Relaxed structures from a DFT study of the Si-terminated fluorite CoSi2(111) / 3.3 F atoms per nm² / Si-terminated fluorite CoSi2(111) junction

They can include metastable forms and reference structures, such as a clean host or a free molecule. Learned potentials proposed many of the starting structures, and made any amorphous part.

The stack (Co40F2Si80), relaxed in r2SCAN under constraints:
122
Lattice="6.5102 0 0 -3.2551 9.3966 0 0 0 37" pbc="T T F"
Si 2.17 0 6.5
Si 5.425 1.879 6.5
Si 2.17 3.759 6.5
Si -1.085 5.638 6.5
Si 2.17 7.517 6.5
Co 0 0 7.267
Co 3.255 1.879 7.267
Co 0 3.759 7.267
Co 3.255 5.638 7.267
Co 0 7.517 7.267
Si 4.34 0 8.034
Si 1.085 1.879 8.034
Si 4.34 3.759 8.034
Si 1.085 5.638 8.034
Si -2.17 7.517 8.034
Si 0 0 9.569
Si 3.255 1.879 9.569
Si 0 3.759 9.569
Si 3.255 5.638 9.569
Si 0 7.517 9.569
Co 4.34 0 10.336
Co 1.085 1.879 10.336
Co 4.34 3.759 10.336
Co 1.085 5.638 10.336
Co -2.17 7.517 10.336
Si 2.17 0 11.103
Si 5.425 1.879 11.103
Si 2.17 3.759 11.103
Si -1.085 5.638 11.103
Si 2.17 7.517 11.103
Si 4.336 0.009 12.636
Si 1.095 1.864 12.55
Si 4.351 3.753 12.618
Si 1.085 5.62 12.615
Si -2.169 7.522 12.63
Co 2.188 3.699 13.428
Co 2.135 7.484 13.404
Co 2.138 0.052 13.48
Co 5.499 1.877 13.469
Co -1.09 5.654 13.474
Si 0.005 3.815 14.015
Si 3.327 1.87 14.141
Si 3.217 9.297 14.148
Si 3.221 5.655 14.159
Si 0.009 7.564 14.191
Co 1.024 1.986 15.022
Si 2.359 3.787 15.635
Si 5.223 1.656 15.677
Si -1.24 5.91 15.662
Si 2.149 7.537 15.717
Si -1.095 9.277 15.77
Co 6.478 0.043 16.488
Co 3.075 1.824 16.502
Co 3.225 5.641 16.547
F -1.1 3.198 16.575
Co 0.002 7.49 16.574
Si 4.289 0.019 17.362
Si -2.206 7.562 17.375
Si 1.136 1.644 17.472
Si 3.971 3.764 17.472
F 0.449 4.371 17.496
Si 1.232 5.938 17.52
Si 6.453 0.021 18.904
Si 3.224 1.892 18.901
Si -0.041 7.586 18.935
Si 3.242 5.727 18.968
Si -0.002 3.865 19.245
Co 1.034 1.956 19.648
Co 4.324 3.813 19.645
Co 4.313 0.072 19.663
Co -2.192 7.584 19.673
Co 1.099 5.781 19.812
Si 2.137 0.072 20.48
Si 5.38 1.915 20.495
Si 2.175 3.836 20.498
Si -1.11 5.743 20.5
Si 2.168 7.641 20.523
Si 4.308 0.075 22.005
Si 1.061 1.95 22
Si 4.315 3.835 22.008
Si -2.196 7.602 22.012
Si 1.065 5.73 22.085
Co 2.145 0.082 22.769
Co 5.396 1.954 22.77
Co 2.143 3.826 22.777
Co -1.121 5.715 22.78
Co 2.154 7.615 22.8
Si -0.019 0.091 23.547
Si 3.231 1.954 23.543
Si -0.03 3.832 23.539
Si 3.225 5.716 23.549
Si -0.03 7.599 23.549
Si 2.146 0.086 25.083
Si 5.401 1.965 25.083
Si 2.146 3.844 25.083
Si -1.109 5.724 25.083
Si 2.146 7.603 25.083
Co -0.024 0.086 25.85
Co 3.231 1.965 25.85
Co -0.024 3.844 25.85
Co 3.231 5.724 25.85
Co -0.024 7.603 25.85
Si 4.316 0.086 26.618
Si 1.061 1.965 26.618
Si 4.316 3.844 26.618
Si 1.061 5.724 26.618
Si -2.194 7.603 26.618
Si -0.024 0.086 28.152
Si 3.231 1.965 28.152
Si -0.024 3.844 28.152
Si 3.231 5.724 28.152
Si -0.024 7.603 28.152
Co 4.316 0.086 28.919
Co 1.061 1.965 28.919
Co 4.316 3.844 28.919
Co 1.061 5.724 28.919
Co -2.194 7.603 28.919
Si 2.146 0.086 29.687
Si 5.401 1.965 29.687
Si 2.146 3.844 29.687
Si -1.109 5.724 29.687
Si 2.146 7.603 29.687

The stack (Co40F2Si80), relaxed in r2SCAN under constraints:
122
Lattice="6.5102 0 0 -3.2551 9.3966 0 0 0 37" pbc="T T F"
Si 2.17 0 6.5
Si 5.425 1.879 6.5
Si 2.17 3.759 6.5
Si -1.085 5.638 6.5
Si 2.17 7.517 6.5
Co 0 0 7.267
Co 3.255 1.879 7.267
Co 0 3.759 7.267
Co 3.255 5.638 7.267
Co 0 7.517 7.267
Si 4.34 0 8.034
Si 1.085 1.879 8.034
Si 4.34 3.759 8.034
Si 1.085 5.638 8.034
Si -2.17 7.517 8.034
Si 0 0 9.569
Si 3.255 1.879 9.569
Si 0 3.759 9.569
Si 3.255 5.638 9.569
Si 0 7.517 9.569
Co 4.34 0 10.336
Co 1.085 1.879 10.336
Co 4.34 3.759 10.336
Co 1.085 5.638 10.336
Co -2.17 7.517 10.336
Si 2.17 0 11.103
Si 5.425 1.879 11.103
Si 2.17 3.759 11.103
Si -1.085 5.638 11.103
Si 2.17 7.517 11.103
Si 1.098 1.871 12.547
Si 4.34 0.005 12.632
Si 4.322 3.76 12.618
Si 1.092 5.631 12.612
Si -2.165 7.522 12.629
Co 2.145 7.483 13.408
Co 2.147 0.051 13.464
Co 5.488 1.871 13.46
Co 2.166 3.72 13.48
Co -1.084 5.646 13.472
Si -0.016 3.788 13.95
Si 3.329 1.873 14.141
Si 3.221 9.301 14.147
Si 3.228 5.667 14.191
Si 0.022 7.571 14.179
Co 1.037 1.914 14.972
Si -1.202 5.963 15.643
Si 5.248 1.712 15.689
Si 2.371 3.824 15.678
Si 2.184 7.546 15.726
Si -1.077 9.318 15.763
Co -0.025 0.074 16.494
Co 3.093 1.884 16.499
F 0.897 4.422 16.638
Co 3.357 5.726 16.573
Co 0.035 7.542 16.56
F -1.019 3.267 16.674
Si 4.306 0.058 17.357
Si -2.169 7.629 17.382
Si 1.143 1.677 17.46
Si 4.016 3.81 17.477
Si 1.249 5.953 17.47
Si 6.443 0.034 18.899
Si 3.223 1.911 18.899
Si 3.249 5.738 18.941
Si -0.057 7.613 18.914
Si -0.044 3.848 19.273
Co 1.024 1.969 19.634
Co 4.3 0.078 19.659
Co 4.299 3.822 19.666
Co 1.041 5.715 19.67
Co -2.209 7.599 19.676
Si 2.125 0.084 20.47
Si 5.365 1.916 20.494
Si 2.161 3.832 20.497
Si -1.143 5.755 20.501
Si 2.124 7.601 20.478
Si 4.29 0.071 21.994
Si 1.039 1.951 21.992
Si 4.294 3.838 22.016
Si 1.043 5.728 22.01
Si -2.219 7.605 22.003
Co 2.124 0.085 22.756
Co 5.377 1.953 22.762
Co 2.118 3.836 22.764
Co -1.133 5.722 22.768
Co 2.126 7.6 22.763
Si 6.463 0.08 23.529
Si 3.208 1.958 23.529
Si -0.049 3.836 23.526
Si 3.206 5.719 23.53
Si -0.049 7.602 23.53
Si 2.123 0.086 25.066
Si 5.378 1.965 25.066
Si 2.123 3.844 25.066
Si -1.132 5.724 25.066
Si 2.123 7.603 25.066
Co 6.463 0.086 25.834
Co 3.208 1.965 25.834
Co -0.047 3.844 25.834
Co 3.208 5.724 25.834
Co -0.047 7.603 25.834
Si 4.293 0.086 26.601
Si 1.038 1.965 26.601
Si 4.293 3.844 26.601
Si 1.038 5.724 26.601
Si -2.217 7.603 26.601
Si 6.463 0.086 28.135
Si 3.208 1.965 28.135
Si -0.047 3.844 28.135
Si 3.208 5.724 28.135
Si -0.047 7.603 28.135
Co 4.293 0.086 28.902
Co 1.038 1.965 28.902
Co 4.293 3.844 28.902
Co 1.038 5.724 28.902
Co -2.217 7.603 28.902
Si 2.123 0.086 29.67
Si 5.378 1.965 29.67
Si 2.123 3.844 29.67
Si -1.132 5.724 29.67
Si 2.123 7.603 29.67

The stack (Co40F2Si80), relaxed in r2SCAN under constraints:
122
Lattice="6.5102 0 0 -3.2551 9.3966 0 0 0 37" pbc="T T F"
Si 2.17 0 6.5
Si 5.425 1.879 6.5
Si 2.17 3.759 6.5
Si -1.085 5.638 6.5
Si 2.17 7.517 6.5
Co 0 0 7.267
Co 3.255 1.879 7.267
Co 0 3.759 7.267
Co 3.255 5.638 7.267
Co 0 7.517 7.267
Si 4.34 0 8.034
Si 1.085 1.879 8.034
Si 4.34 3.759 8.034
Si 1.085 5.638 8.034
Si -2.17 7.517 8.034
Si 0 0 9.569
Si 3.255 1.879 9.569
Si 0 3.759 9.569
Si 3.255 5.638 9.569
Si 0 7.517 9.569
Co 4.34 0 10.336
Co 1.085 1.879 10.336
Co 4.34 3.759 10.336
Co 1.085 5.638 10.336
Co -2.17 7.517 10.336
Si 2.17 0 11.103
Si 5.425 1.879 11.103
Si 2.17 3.759 11.103
Si -1.085 5.638 11.103
Si 2.17 7.517 11.103
Si 1.099 5.621 12.545
Si 1.081 1.886 12.636
Si 4.33 3.763 12.631
Si -2.167 7.512 12.618
Si 1.079 9.394 12.618
Co 5.385 1.858 13.419
Co 2.185 7.455 13.422
Co 2.158 0.011 13.485
Co 2.142 3.815 13.485
Co -1.005 5.617 13.451
Si 0 7.561 13.963
Si 3.335 5.631 14.129
Si 6.459 0.012 14.168
Si 3.252 1.917 14.195
Si -0.027 3.662 14.161
Co 1.023 5.762 15.03
Si 2.298 7.598 15.646
Si 1.942 0.287 15.679
Si 5.356 1.979 15.733
Si -1.255 5.427 15.668
Si 2.187 3.71 15.774
Co 6.299 0.074 16.547
Co 0.009 3.844 16.529
Co 3.208 5.695 16.511
F -1.028 8.144 16.503
Co 3.191 1.885 16.579
Si 0.999 1.912 17.387
Si 4.3 3.774 17.378
Si 4.384 0.315 17.521
Si 1.216 5.412 17.534
Si -2.526 7.568 17.464
F 0.435 7.003 17.615
Si 6.467 0.043 18.94
Si 3.176 1.932 18.947
Si -0.045 3.761 18.942
Si 3.224 5.617 18.968
Si -0.011 7.499 19.3
Co -2.196 7.522 19.646
Co 4.283 0.012 19.704
Co 1.031 1.881 19.686
Co 4.316 3.774 19.679
Co 1.092 5.562 19.839
Si 2.105 0.043 20.515
Si 5.379 1.893 20.511
Si 2.164 3.706 20.537
Si -1.113 5.606 20.518
Si 2.17 7.514 20.52
Si 4.306 0.012 22.041
Si 1.04 1.884 22.029
Si 4.306 3.754 22.027
Si -2.205 7.521 22.022
Si 1.056 5.626 22.108
Co 2.127 0.003 22.792
Co 5.389 1.883 22.799
Co 2.146 3.741 22.815
Co -1.132 5.643 22.796
Co 2.136 7.526 22.8
Si 6.474 0.006 23.566
Si 3.222 1.867 23.57
Si -0.039 3.76 23.571
Si 3.217 5.637 23.571
Si -0.04 7.523 23.562
Si 2.136 0.005 25.105
Si 5.391 1.885 25.105
Si 2.136 3.764 25.105
Si -1.119 5.643 25.105
Si 2.136 7.523 25.105
Co 6.476 0.005 25.872
Co 3.221 1.885 25.872
Co -0.034 3.764 25.872
Co 3.221 5.643 25.872
Co -0.034 7.523 25.872
Si 4.306 0.005 26.64
Si 1.051 1.885 26.64
Si 4.306 3.764 26.64
Si 1.051 5.643 26.64
Si -2.204 7.523 26.64
Si 6.476 0.005 28.174
Si 3.221 1.885 28.174
Si -0.034 3.764 28.174
Si 3.221 5.643 28.174
Si -0.034 7.523 28.174
Co 4.306 0.005 28.941
Co 1.051 1.885 28.941
Co 4.306 3.764 28.941
Co 1.051 5.643 28.941
Co -2.204 7.523 28.941
Si 2.136 0.005 29.708
Si 5.391 1.885 29.708
Si 2.136 3.764 29.708
Si -1.119 5.643 29.708
Si 2.136 7.523 29.708

The stack (Co39F2Si78), relaxed in r2SCAN under constraints:
119
Lattice="6.5102 0 0 -3.2551 9.3966 0 0 0 37" pbc="T T F"
Si 2.17 0 6.5
Si 5.425 1.879 6.5
Si 2.17 3.759 6.5
Si -1.085 5.638 6.5
Si 2.17 7.517 6.5
Co 0 0 7.267
Co 3.255 1.879 7.267
Co 0 3.759 7.267
Co 3.255 5.638 7.267
Co 0 7.517 7.267
Si 4.34 0 8.034
Si 1.085 1.879 8.034
Si 4.34 3.759 8.034
Si 1.085 5.638 8.034
Si -2.17 7.517 8.034
Si 0 0 9.569
Si 3.255 1.879 9.569
Si 0 3.759 9.569
Si 3.255 5.638 9.569
Si 0 7.517 9.569
Co 4.34 0 10.336
Co 1.085 1.879 10.336
Co 4.34 3.759 10.336
Co 1.085 5.638 10.336
Co -2.17 7.517 10.336
Si 2.17 0 11.103
Si 5.425 1.879 11.103
Si 2.17 3.759 11.103
Si -1.085 5.638 11.103
Si 2.17 7.517 11.103
Si 1.062 1.878 12.627
Si 4.356 3.762 12.63
Si 1.086 5.646 12.627
Si -2.14 7.527 12.642
Si 1.081 9.385 12.632
Co 2.167 3.777 13.357
Co -1.069 5.639 13.425
Co 2.184 7.508 13.402
Co 2.174 0.039 13.476
Co 5.397 1.876 13.464
Si 3.245 1.937 14.137
Si 0.028 3.761 14.164
Si 3.271 5.627 14.159
Si 0.023 7.502 14.163
Si 3.207 9.379 14.155
Si 2.231 3.715 15.632
Si -1.271 9.171 15.645
Si 5.621 1.845 15.701
Si -0.953 5.591 15.718
Si 2.263 7.41 15.715
Co 0.112 3.72 16.478
Co 3.363 5.507 16.474
Co 0.097 7.425 16.506
Co 3.219 9.317 16.511
F 3.285 0.238 16.563
Si 4.486 3.755 17.23
Si 1.196 5.584 17.265
Si -2.113 7.418 17.257
F 2.142 1.878 17.919
Co 5.57 1.826 18.053
Si 0.124 3.757 18.747
Si 3.297 9.197 18.74
Si 3.408 5.571 18.802
Si 0.165 7.383 18.821
Si 3.412 1.774 18.91
Co 4.467 3.632 19.524
Co 1.254 5.471 19.597
Co -2.035 7.479 19.583
Co 1.199 9.337 19.56
Si -0.95 5.56 20.319
Si 2.286 7.421 20.328
Si 5.651 1.793 20.363
Si 2.37 3.683 20.396
Si -0.914 9.276 20.369
Si 1.316 1.789 21.802
Si 4.536 3.685 21.874
Si 1.277 5.546 21.909
Si -1.983 7.425 21.899
Si 1.27 9.288 21.862
Co 5.665 1.786 22.575
Co 2.369 3.646 22.633
Co -0.897 5.545 22.618
Co 2.356 7.433 22.621
Co -0.891 9.327 22.62
Si 3.491 1.786 23.403
Si 0.196 3.672 23.408
Si 3.438 5.546 23.396
Si 0.179 7.434 23.396
Si -3.06 9.301 23.409
Si 5.624 1.792 24.929
Si 2.369 3.671 24.929
Si -0.886 5.551 24.929
Si 2.369 7.43 24.929
Si -0.886 9.309 24.929
Co 3.454 1.792 25.696
Co 0.199 3.671 25.696
Co 3.454 5.551 25.696
Co 0.199 7.43 25.696
Co -3.056 9.309 25.696
Si 1.284 1.792 26.463
Si 4.539 3.671 26.463
Si 1.284 5.551 26.463
Si -1.971 7.43 26.463
Si 1.284 9.309 26.463
Si 3.454 1.792 27.998
Si 0.199 3.671 27.998
Si 3.454 5.551 27.998
Si 0.199 7.43 27.998
Si -3.056 9.309 27.998
Co 1.284 1.792 28.765
Co 4.539 3.671 28.765
Co 1.284 5.551 28.765
Co -1.971 7.43 28.765
Co 1.284 9.309 28.765
Si 5.624 1.792 29.532
Si 2.369 3.671 29.532
Si -0.886 5.551 29.532
Si 2.369 7.43 29.532
Si -0.886 9.309 29.532

The stack (Co39F2Si78), relaxed in r2SCAN under constraints:
119
Lattice="6.5102 0 0 -3.2551 9.3966 0 0 0 37" pbc="T T F"
Si 2.17 0 6.5
Si 5.425 1.879 6.5
Si 2.17 3.759 6.5
Si -1.085 5.638 6.5
Si 2.17 7.517 6.5
Co 0 0 7.267
Co 3.255 1.879 7.267
Co 0 3.759 7.267
Co 3.255 5.638 7.267
Co 0 7.517 7.267
Si 4.34 0 8.034
Si 1.085 1.879 8.034
Si 4.34 3.759 8.034
Si 1.085 5.638 8.034
Si -2.17 7.517 8.034
Si 0 0 9.569
Si 3.255 1.879 9.569
Si 0 3.759 9.569
Si 3.255 5.638 9.569
Si 0 7.517 9.569
Co 4.34 0 10.336
Co 1.085 1.879 10.336
Co 4.34 3.759 10.336
Co 1.085 5.638 10.336
Co -2.17 7.517 10.336
Si 2.17 0 11.103
Si 5.425 1.879 11.103
Si 2.17 3.759 11.103
Si -1.085 5.638 11.103
Si 2.17 7.517 11.103
Si 1.093 1.849 12.632
Si 4.342 3.778 12.635
Si 1.08 5.638 12.633
Si -2.156 7.519 12.553
Si 1.091 9.395 12.625
Co 5.409 1.903 13.416
Co 2.14 3.722 13.406
Co 2.253 7.526 13.445
Co -1.073 9.337 13.447
Co -1.097 5.692 13.459
Si -0.019 0.093 14.122
Si 3.206 5.552 14.132
Si 3.249 1.87 14.165
Si -0.015 3.765 14.163
Si 0.105 7.517 14.169
Co -2.128 7.523 14.94
Si 2.221 0.048 15.711
Si 5.469 1.87 15.733
Si 2.184 3.724 15.709
Si -1.211 5.517 15.714
Si 2.087 7.534 15.74
Co -3.19 9.339 16.406
Co 3.287 1.843 16.507
Co -0.015 3.809 16.503
Co 3.167 5.68 16.472
Si 4.445 0.073 17.303
Si 1.093 1.912 17.258
Si 4.31 3.769 17.273
Si 1.099 5.551 17.262
F 0.213 6.817 17.92
F -2.388 8.249 18.198
Si 3.334 1.905 18.826
Si 0.051 3.764 18.835
Si 3.212 5.577 18.76
Si 0.034 0.132 18.861
Co 4.485 0.021 19.588
Co 1.154 1.868 19.585
Co 4.374 3.844 19.584
Co 1.122 5.691 19.654
Si 2.349 0.115 20.425
Si 5.458 1.954 20.393
Si 2.188 3.804 20.374
Si -1.031 5.612 20.461
Si 2.16 7.551 20.462
Si -2.135 7.567 21.797
Si 4.41 0.056 21.937
Si 1.14 1.929 21.916
Si 4.383 3.803 21.925
Si 1.129 5.68 21.95
Co 2.218 0.025 22.664
Co 5.481 1.934 22.676
Co 2.214 3.806 22.67
Co -1.055 5.709 22.689
Co 2.231 7.563 22.696
Si 0.058 0.05 23.458
Si 3.295 1.916 23.454
Si 0.039 3.818 23.453
Si 3.298 5.683 23.466
Si 0.06 7.562 23.469
Si 2.22 0.048 24.989
Si 5.475 1.927 24.989
Si 2.22 3.806 24.989
Si -1.035 5.686 24.989
Si 2.22 7.565 24.989
Co 0.05 0.048 25.756
Co 3.305 1.927 25.756
Co 0.05 3.806 25.756
Co 3.305 5.686 25.756
Co 0.05 7.565 25.756
Si 4.39 0.048 26.523
Si 1.135 1.927 26.523
Si 4.39 3.806 26.523
Si 1.135 5.686 26.523
Si -2.12 7.565 26.523
Si 0.05 0.048 28.058
Si 3.305 1.927 28.058
Si 0.05 3.806 28.058
Si 3.305 5.686 28.058
Si 0.05 7.565 28.058
Co 4.39 0.048 28.825
Co 1.135 1.927 28.825
Co 4.39 3.806 28.825
Co 1.135 5.686 28.825
Co -2.12 7.565 28.825
Si 2.22 0.048 29.592
Si 5.475 1.927 29.592
Si 2.22 3.806 29.592
Si -1.035 5.686 29.592
Si 2.22 7.565 29.592

The stack (Co40F2Si80), relaxed in r2SCAN under constraints:
122
Lattice="6.5102 0 0 -3.2551 9.3966 0 0 0 37" pbc="T T F"
Si 2.17 0 6.5
Si 5.425 1.879 6.5
Si 2.17 3.759 6.5
Si -1.085 5.638 6.5
Si 2.17 7.517 6.5
Co 0 0 7.267
Co 3.255 1.879 7.267
Co 0 3.759 7.267
Co 3.255 5.638 7.267
Co 0 7.517 7.267
Si 4.34 0 8.034
Si 1.085 1.879 8.034
Si 4.34 3.759 8.034
Si 1.085 5.638 8.034
Si -2.17 7.517 8.034
Si 0 0 9.569
Si 3.255 1.879 9.569
Si 0 3.759 9.569
Si 3.255 5.638 9.569
Si 0 7.517 9.569
Co 4.34 0 10.336
Co 1.085 1.879 10.336
Co 4.34 3.759 10.336
Co 1.085 5.638 10.336
Co -2.17 7.517 10.336
Si 2.17 0 11.103
Si 5.425 1.879 11.103
Si 2.17 3.759 11.103
Si -1.085 5.638 11.103
Si 2.17 7.517 11.103
Si -2.161 7.505 12.533
Si 4.336 0.01 12.606
Si 1.087 1.875 12.619
Si 4.343 3.761 12.634
Si 1.087 5.633 12.61
Co 2.134 3.733 13.432
Co 5.418 1.891 13.514
Co -1.094 5.708 13.471
Co 2.245 7.496 13.463
Co -1.067 9.332 13.478
Si -0.012 0.037 13.937
Si 3.251 5.526 14.141
Si 0.079 7.505 14.105
Si 3.209 1.886 14.156
Si 0.007 3.8 14.201
Co -2.242 7.637 15.059
Si 1.971 7.202 15.631
Si 2.228 0.031 15.707
Si 5.256 2.197 15.697
Si 2.15 3.817 15.737
Si -1.049 5.675 15.702
Co 3.145 1.866 16.527
Co 3.355 5.72 16.544
Co -0.023 3.936 16.603
F 1.831 8.636 16.64
F -0.151 1.111 16.661
Si 4.26 3.743 17.341
Si 1.183 5.661 17.327
Si -1.925 7.713 17.316
Si 1.137 2.162 17.457
Si 3.793 0.027 17.557
Co -1.092 5.744 18.109
Si 3.141 5.695 18.92
Si 3.259 2.007 18.973
Si -0.008 3.759 18.961
Si -0.016 7.627 19.053
Si 0.015 0.058 19.199
Co 4.335 3.883 19.633
Co 0.991 5.718 19.616
Co -2.198 7.54 19.589
Co 4.354 0.087 19.672
Co 1.085 1.922 19.679
Si 2.177 0.06 20.527
Si 5.398 1.996 20.495
Si 2.139 3.852 20.471
Si 2.148 7.551 20.49
Si -1.127 5.702 20.568
Si 4.317 0.077 22.031
Si 1.063 1.963 22.027
Si 4.315 3.838 22.007
Si 1.054 5.707 21.997
Si -2.196 7.589 22.007
Co 2.149 3.844 22.747
Co 2.148 7.583 22.748
Co 2.138 0.069 22.768
Co 5.392 1.958 22.76
Co -1.112 5.723 22.781
Si 6.477 0.076 23.543
Si 3.219 1.955 23.539
Si -0.025 3.835 23.539
Si 3.228 5.714 23.547
Si -0.016 7.595 23.544
Si 2.147 0.077 25.073
Si 5.402 1.956 25.073
Si 2.147 3.836 25.073
Si -1.108 5.715 25.073
Si 2.147 7.594 25.073
Co -0.023 0.077 25.84
Co 3.232 1.956 25.84
Co -0.023 3.836 25.84
Co 3.232 5.715 25.84
Co -0.023 7.594 25.84
Si 4.317 0.077 26.607
Si 1.062 1.956 26.607
Si 4.317 3.836 26.607
Si 1.062 5.715 26.607
Si -2.193 7.594 26.607
Si -0.023 0.077 28.142
Si 3.232 1.956 28.142
Si -0.023 3.836 28.142
Si 3.232 5.715 28.142
Si -0.023 7.594 28.142
Co 4.317 0.077 28.909
Co 1.062 1.956 28.909
Co 4.317 3.836 28.909
Co 1.062 5.715 28.909
Co -2.193 7.594 28.909
Si 2.147 0.077 29.676
Si 5.402 1.956 29.676
Si 2.147 3.836 29.676
Si -1.108 5.715 29.676
Si 2.147 7.594 29.676

The stack (Co39F2Si78), relaxed in r2SCAN under constraints:
119
Lattice="6.5102 0 0 -3.2551 9.3966 0 0 0 37" pbc="T T F"
Si 2.17 0 6.5
Si 5.425 1.879 6.5
Si 2.17 3.759 6.5
Si -1.085 5.638 6.5
Si 2.17 7.517 6.5
Co 0 0 7.267
Co 3.255 1.879 7.267
Co 0 3.759 7.267
Co 3.255 5.638 7.267
Co 0 7.517 7.267
Si 4.34 0 8.034
Si 1.085 1.879 8.034
Si 4.34 3.759 8.034
Si 1.085 5.638 8.034
Si -2.17 7.517 8.034
Si 0 0 9.569
Si 3.255 1.879 9.569
Si 0 3.759 9.569
Si 3.255 5.638 9.569
Si 0 7.517 9.569
Co 4.34 0 10.336
Co 1.085 1.879 10.336
Co 4.34 3.759 10.336
Co 1.085 5.638 10.336
Co -2.17 7.517 10.336
Si 2.17 0 11.103
Si 5.425 1.879 11.103
Si 2.17 3.759 11.103
Si -1.085 5.638 11.103
Si 2.17 7.517 11.103
Si 4.331 0.027 12.636
Si 1.111 1.869 12.642
Si 4.341 3.746 12.624
Si 1.096 5.64 12.624
Si -2.192 7.529 12.627
Co 5.441 1.885 13.412
Co 2.179 3.756 13.424
Co -1.092 5.621 13.359
Co 2.135 7.536 13.44
Co -1.073 9.37 13.497
Si 3.274 5.624 14.125
Si -0.02 7.462 14.123
Si 6.498 0.027 14.182
Si 3.293 1.905 14.189
Si 0.008 3.767 14.164
Si -1.075 5.674 15.629
Si 2.337 7.529 15.62
Si 2.01 0.31 15.689
Si 5.446 2.003 15.726
Si 2.242 3.824 15.716
Co 3.277 1.975 16.522
Co 0.053 3.886 16.473
Co 3.293 5.76 16.463
Co -0.014 0.155 16.564
F 1.394 8.53 16.6
Si 1.089 2.012 17.318
Si 4.375 3.887 17.274
Si 1.205 5.612 17.259
F -0.779 7.899 17.46
Si 3.202 2.125 18.804
Si -0.048 3.968 18.795
Si 3.236 5.848 18.777
Si -0.056 0.307 18.876
Si -0.066 7.789 18.949
Co 1.009 5.907 19.461
Co 4.268 0.27 19.563
Co 1.054 2.168 19.606
Co 4.315 3.994 19.575
Co -2.294 7.754 19.555
Si 2.089 0.249 20.301
Si 5.392 2.127 20.333
Si 2.138 4.044 20.307
Si -1.145 5.891 20.296
Si 2.096 7.772 20.293
Si 4.274 0.254 21.841
Si 1.022 5.889 21.818
Si -2.236 7.766 21.83
Si 1.024 2.138 21.888
Si 4.282 4.008 21.87
Co 2.107 0.241 22.591
Co 5.359 2.122 22.615
Co 2.111 4.024 22.604
Co -1.143 5.898 22.589
Co 2.106 7.768 22.582
Si -0.063 0.244 23.367
Si 3.186 2.131 23.37
Si -0.064 4.014 23.368
Si 3.198 5.899 23.364
Si -0.06 7.768 23.36
Si 2.108 0.255 24.902
Si 5.363 2.135 24.902
Si 2.108 4.014 24.902
Si -1.147 5.893 24.902
Si 2.108 7.773 24.902
Co -0.062 0.255 25.669
Co 3.193 2.135 25.669
Co -0.062 4.014 25.669
Co 3.193 5.893 25.669
Co -0.062 7.773 25.669
Si 4.278 0.255 26.436
Si 1.023 2.135 26.436
Si 4.278 4.014 26.436
Si 1.023 5.893 26.436
Si -2.232 7.773 26.436
Si -0.062 0.255 27.97
Si 3.193 2.135 27.97
Si -0.062 4.014 27.97
Si 3.193 5.893 27.97
Si -0.062 7.773 27.97
Co 4.278 0.255 28.738
Co 1.023 2.135 28.738
Co 4.278 4.014 28.738
Co 1.023 5.893 28.738
Co -2.232 7.773 28.738
Si 2.108 0.255 29.505
Si 5.363 2.135 29.505
Si 2.108 4.014 29.505
Si -1.147 5.893 29.505
Si 2.108 7.773 29.505
